Relaxed crystal structures

Hf3Zn11 (Cmmm), relaxed in r2SCAN:
{"group": "Cmmm", "cell": {"a": 4.021, "b": 26.901, "c": 4.064}, "sites": [["Hf", "2a", 0, 0, 0], ["Hf", "4i", 0, 0.1454, 0], ["Zn", "2c", 0.5, 0, 0.5], ["Zn", "4i", 0, 0.4273, 0], ["Zn", "4j", 0, 0.0726, 0.5], ["Zn", "4j", 0, 0.3542, 0.5], ["Zn", "4i", 0, 0.2793, 0], ["Zn", "4j", 0, 0.2155, 0.5]]}

HfZn4 (Imma), relaxed in r2SCAN:
{"group": "Imma", "cell": {"a": 4.198, "b": 5.733, "c": 12.957}, "sites": [["Hf", "4e", 0, 0.25, 0.3927], ["Zn", "4a", 0, 0, 0], ["Zn", "4e", 0, 0.25, 0.6128], ["Zn", "8h", 0, 0.0012, 0.8005]]}

HfZn4 (I4/m), relaxed in r2SCAN:
{"group": "I4/m", "cell": {"a": 6.111, "c": 4.204}, "sites": [["Hf", "2a", 0, 0, 0], ["Zn", "8h", 0.1964, 0.4731, 0]]}

Ba7Hg31 (P-6m2), relaxed in r2SCAN:
{"group": "P-6m2", "cell": {"a": 10.825, "c": 10.557}, "sites": [["Ba", "1a", 0, 0, 0], ["Ba", "1c", "1/3", "2/3", 0], ["Ba", "2i", "2/3", "1/3", 0.2098], ["Ba", "3k", 0.1672, 0.8328, 0.5], ["Hg", "2g", 0, 0, 0.3528], ["Hg", "2h", "1/3", "2/3", 0.3551], ["Hg", "3k", 0.5674, 0.4326, 0.5], ["Hg", "6l", 0.3923, 0.0611, 0], ["Hg", "6n", 0.1623, 0.8377, 0.169], ["Hg", "6n", 0.4793, 0.5207, 0.2644], ["Hg", "6n", 0.8463, 0.1537, 0.3008]]}
